Relaxed structures from a DFT study of cyclo[CH2CH2CHCHCH] adsorbed on Ru(10-11)

They can include metastable forms and reference structures, such as a clean host or a free molecule. Learned potentials proposed many of the starting structures, and made any amorphous part.

A slab (C5H7Ru56), relaxed in rev-vdW-DF2 with the first 28 atoms held:
68
Lattice="9.7555 0 0 -4.8777 9.4871 0 0 0 22.5" pbc="T T F"
Ru 3.493 0 6
Ru 8.371 1.355 6
Ru 3.493 2.711 6
Ru -1.385 4.066 6
Ru 3.493 5.421 6
Ru -1.385 6.777 6
Ru 3.493 8.132 6
Ru 0.866 0 6.343
Ru 5.743 1.355 6.343
Ru 0.866 2.711 6.343
Ru 5.744 4.066 6.343
Ru 0.866 5.421 6.343
Ru 5.744 6.777 6.343
Ru 0.866 8.132 6.343
Ru 7.241 0 8.058
Ru 2.363 1.355 8.058
Ru 7.241 2.711 8.058
Ru 2.363 4.066 8.058
Ru -2.515 5.421 8.058
Ru 2.363 6.777 8.058
Ru -2.515 8.132 8.058
Ru 4.614 0 8.401
Ru -0.264 1.355 8.401
Ru 4.614 2.711 8.401
Ru -0.264 4.066 8.401
Ru 4.614 5.421 8.401
Ru -0.264 6.777 8.401
Ru 4.614 8.132 8.401
Ru 1.214 0.01 10.143
Ru 1.228 2.723 10.148
Ru 1.229 5.425 10.144
Ru 6.095 6.782 10.144
Ru 6.098 1.368 10.162
Ru 6.097 4.072 10.153
Ru 1.215 8.136 10.151
Ru 3.488 1.38 10.511
Ru 8.356 2.708 10.467
Ru 3.47 4.061 10.5
Ru -1.403 5.427 10.474
Ru 3.478 6.765 10.501
Ru -1.411 8.146 10.478
Ru 3.47 9.484 10.491
Ru 0.128 1.357 12.13
Ru 0.105 4.071 12.13
Ru 0.12 6.782 12.139
Ru 5.008 8.135 12.14
Ru 0.134 9.479 12.139
Ru 5.044 5.454 12.187
Ru 5.03 2.702 12.26
Ru 7.262 1.327 12.435
Ru 7.306 4.087 12.418
Ru -2.509 6.802 12.419
Ru 2.335 8.131 12.424
Ru -2.546 9.461 12.408
Ru 2.325 2.696 12.523
Ru 2.313 5.469 12.456
C 4.537 4.091 13.956
C 3.066 4.03 14.11
H 2.125 1.944 14.23
H 5.065 5.066 14.197
C 5.133 2.844 14.421
H 2.562 4.95 14.521
H 6.154 2.854 14.819
C 2.734 2.746 14.855
H 4.089 1.018 15.097
C 4.082 2.109 15.25
H 2.021 2.899 15.679
H 4.276 2.298 16.322

A slab (C5H7Ru56), relaxed in rev-vdW-DF2 with the first 28 atoms held:
68
Lattice="9.7555 0 0 -4.8777 9.4871 0 0 0 22.5" pbc="T T F"
Ru 3.493 0 6
Ru 8.371 1.355 6
Ru 3.493 2.711 6
Ru -1.385 4.066 6
Ru 3.493 5.421 6
Ru -1.385 6.777 6
Ru 3.493 8.132 6
Ru 0.866 0 6.343
Ru 5.743 1.355 6.343
Ru 0.866 2.711 6.343
Ru 5.744 4.066 6.343
Ru 0.866 5.421 6.343
Ru 5.744 6.777 6.343
Ru 0.866 8.132 6.343
Ru 7.241 0 8.058
Ru 2.363 1.355 8.058
Ru 7.241 2.711 8.058
Ru 2.363 4.066 8.058
Ru -2.515 5.421 8.058
Ru 2.363 6.777 8.058
Ru -2.515 8.132 8.058
Ru 4.614 0 8.401
Ru -0.264 1.355 8.401
Ru 4.614 2.711 8.401
Ru -0.264 4.066 8.401
Ru 4.614 5.421 8.401
Ru -0.264 6.777 8.401
Ru 4.614 8.132 8.401
Ru 1.218 2.715 10.146
Ru 6.098 6.792 10.126
Ru -3.651 9.485 10.142
Ru 6.097 1.357 10.157
Ru 6.098 4.079 10.151
Ru 1.224 5.434 10.155
Ru 1.218 8.139 10.168
Ru 8.358 0.01 10.478
Ru 3.47 1.355 10.499
Ru 8.345 2.724 10.48
Ru 3.47 4.062 10.482
Ru -1.407 5.438 10.492
Ru 3.48 6.78 10.48
Ru -1.412 8.134 10.497
Ru 0.123 1.373 12.135
Ru 5.008 2.723 12.143
Ru 0.126 4.062 12.135
Ru 5.003 5.423 12.141
Ru 5.01 8.13 12.136
Ru 5.037 0.021 12.181
Ru 0.163 6.773 12.193
Ru 7.24 1.373 12.425
Ru 2.334 2.748 12.417
Ru 7.213 4.051 12.421
Ru 2.37 5.412 12.425
Ru 2.401 8.143 12.431
Ru 2.359 0.041 12.548
Ru -2.532 6.742 12.526
C -1.093 7.351 14.065
C -1.155 8.838 14.098
H 1.62 0.257 14.226
H -0.101 6.832 14.243
H -0.214 9.38 14.368
C -2.301 6.812 14.668
C -2.394 9.232 14.877
H -2.309 5.807 15.097
C -2.988 7.926 15.442
H 5.669 7.897 15.373
H 2.655 0.551 15.604
H -2.72 7.843 16.512

A slab (C5H7Ru56), relaxed in rev-vdW-DF2 with the first 28 atoms held:
68
Lattice="9.7555 0 0 -4.8777 9.4871 0 0 0 22.5" pbc="T T F"
Ru 3.493 0 6
Ru 8.371 1.355 6
Ru 3.493 2.711 6
Ru -1.385 4.066 6
Ru 3.493 5.421 6
Ru -1.385 6.777 6
Ru 3.493 8.132 6
Ru 0.866 0 6.343
Ru 5.743 1.355 6.343
Ru 0.866 2.711 6.343
Ru 5.744 4.066 6.343
Ru 0.866 5.421 6.343
Ru 5.744 6.777 6.343
Ru 0.866 8.132 6.343
Ru 7.241 0 8.058
Ru 2.363 1.355 8.058
Ru 7.241 2.711 8.058
Ru 2.363 4.066 8.058
Ru -2.515 5.421 8.058
Ru 2.363 6.777 8.058
Ru -2.515 8.132 8.058
Ru 4.614 0 8.401
Ru -0.264 1.355 8.401
Ru 4.614 2.711 8.401
Ru -0.264 4.066 8.401
Ru 4.614 5.421 8.401
Ru -0.264 6.777 8.401
Ru 4.614 8.132 8.401
Ru 1.222 2.719 10.145
Ru 6.092 4.069 10.148
Ru 1.216 5.434 10.149
Ru 6.102 6.783 10.144
Ru 1.224 0.009 10.158
Ru 6.102 1.359 10.152
Ru 1.223 8.143 10.152
Ru 8.386 0.004 10.499
Ru 3.473 1.359 10.489
Ru -1.385 2.708 10.492
Ru 3.47 4.069 10.487
Ru -1.405 5.429 10.485
Ru 3.494 6.79 10.493
Ru -1.404 8.139 10.488
Ru 4.999 0.005 12.147
Ru 0.128 4.09 12.144
Ru 5.008 5.411 12.143
Ru 0.127 6.777 12.149
Ru 0.093 1.386 12.2
Ru 5.006 2.72 12.151
Ru 4.972 8.116 12.203
Ru 7.209 1.369 12.424
Ru 2.369 2.771 12.416
Ru 7.211 4.072 12.42
Ru 2.336 5.427 12.42
Ru -2.507 6.73 12.415
Ru 2.33 8.131 12.425
Ru 2.413 0.008 12.475
C 0.818 0.011 14.138
C 0.022 1.216 14.345
C 4.891 8.299 14.346
H 1.921 0.006 14.435
H 7.522 1.218 14.491
H 2.637 8.311 14.5
H 0.517 2.095 14.771
H 5.38 7.416 14.769
C 8.451 0.794 14.974
C 3.57 8.732 14.978
H 8.376 1.197 16
H 3.498 8.335 16.007

A slab (C5H7Ru56), relaxed in rev-vdW-DF2 with the first 28 atoms held:
68
Lattice="9.7555 0 0 -4.8777 9.4871 0 0 0 22.5" pbc="T T F"
Ru 3.493 0 6
Ru 8.371 1.355 6
Ru 3.493 2.711 6
Ru -1.385 4.066 6
Ru 3.493 5.421 6
Ru -1.385 6.777 6
Ru 3.493 8.132 6
Ru 0.866 0 6.343
Ru 5.743 1.355 6.343
Ru 0.866 2.711 6.343
Ru 5.744 4.066 6.343
Ru 0.866 5.421 6.343
Ru 5.744 6.777 6.343
Ru 0.866 8.132 6.343
Ru 7.241 0 8.058
Ru 2.363 1.355 8.058
Ru 7.241 2.711 8.058
Ru 2.363 4.066 8.058
Ru -2.515 5.421 8.058
Ru 2.363 6.777 8.058
Ru -2.515 8.132 8.058
Ru 4.614 0 8.401
Ru -0.264 1.355 8.401
Ru 4.614 2.711 8.401
Ru -0.264 4.066 8.401
Ru 4.614 5.421 8.401
Ru -0.264 6.777 8.401
Ru 4.614 8.132 8.401
Ru 1.219 0.006 10.146
Ru 1.229 2.716 10.132
Ru 6.102 4.075 10.145
Ru 6.114 6.78 10.137
Ru 6.099 1.368 10.151
Ru 1.221 5.428 10.159
Ru 1.224 8.133 10.156
Ru 8.351 0.001 10.489
Ru 3.474 1.364 10.48
Ru -1.399 2.729 10.493
Ru 3.476 4.08 10.497
Ru -1.392 5.429 10.486
Ru 3.475 6.785 10.484
Ru -1.394 8.13 10.495
Ru 5.003 0.029 12.133
Ru 0.128 1.351 12.14
Ru 5.02 8.142 12.146
Ru 5.014 2.717 12.154
Ru 0.097 4.073 12.185
Ru 5.021 5.434 12.15
Ru 0.175 6.792 12.22
Ru 2.334 0.028 12.421
Ru 7.222 1.347 12.422
Ru 2.346 2.701 12.408
Ru 2.386 8.188 12.431
Ru 7.213 4.036 12.475
Ru 2.407 5.397 12.455
Ru -2.553 6.808 12.455
C -0.985 6.185 13.997
C -0.877 4.692 14.07
H -1.847 4.19 14.394
H -1.918 6.705 14.399
C 0.307 6.752 14.379
H 2.096 5.358 14.452
H 0.348 7.754 14.813
H 0.722 3.468 15.043
C 1.15 5.652 15.017
C 0.208 4.434 15.144
H 1.564 5.973 15.987
H -0.269 4.463 16.142

A slab (C5H7Ru56), relaxed in rev-vdW-DF2 with the first 28 atoms held:
68
Lattice="9.7555 0 0 -4.8777 9.4871 0 0 0 22.5" pbc="T T F"
Ru 3.493 0 6
Ru 8.371 1.355 6
Ru 3.493 2.711 6
Ru -1.385 4.066 6
Ru 3.493 5.421 6
Ru -1.385 6.777 6
Ru 3.493 8.132 6
Ru 0.866 0 6.343
Ru 5.743 1.355 6.343
Ru 0.866 2.711 6.343
Ru 5.744 4.066 6.343
Ru 0.866 5.421 6.343
Ru 5.744 6.777 6.343
Ru 0.866 8.132 6.343
Ru 7.241 0 8.058
Ru 2.363 1.355 8.058
Ru 7.241 2.711 8.058
Ru 2.363 4.066 8.058
Ru -2.515 5.421 8.058
Ru 2.363 6.777 8.058
Ru -2.515 8.132 8.058
Ru 4.614 0 8.401
Ru -0.264 1.355 8.401
Ru 4.614 2.711 8.401
Ru -0.264 4.066 8.401
Ru 4.614 5.421 8.401
Ru -0.264 6.777 8.401
Ru 4.614 8.132 8.401
Ru 1.224 0.007 10.144
Ru 6.105 6.787 10.146
Ru 1.218 8.139 10.149
Ru 6.095 1.358 10.168
Ru 1.22 2.721 10.152
Ru 6.098 4.077 10.153
Ru 1.227 5.427 10.151
Ru 8.346 0.002 10.488
Ru 3.475 1.365 10.491
Ru 8.343 2.71 10.484
Ru 3.477 4.072 10.492
Ru -1.379 5.441 10.495
Ru 3.462 6.78 10.482
Ru -1.37 8.133 10.497
Ru 0.143 1.363 12.144
Ru 0.115 4.047 12.138
Ru 5.01 5.427 12.141
Ru 5.02 8.144 12.136
Ru 5.012 0.023 12.163
Ru 5.013 2.726 12.152
Ru 0.095 6.805 12.198
Ru 2.327 0.008 12.412
Ru 7.24 1.393 12.427
Ru 2.341 2.716 12.427
Ru 7.223 4.082 12.426
Ru -2.559 6.786 12.414
Ru 2.367 5.393 12.454
Ru 2.442 8.16 12.513
H -0.288 9.15 14.146
C 1.789 6.815 14.255
C 0.324 6.995 14.327
H 2.26 5.8 14.449
C 2.471 8.013 14.681
H -0.248 6.177 14.781
C 0.099 8.398 14.909
H 3.507 7.969 15.024
H 6.501 0.467 15.313
C 1.469 8.871 15.435
H -0.701 8.412 15.666
H 1.556 8.645 16.515
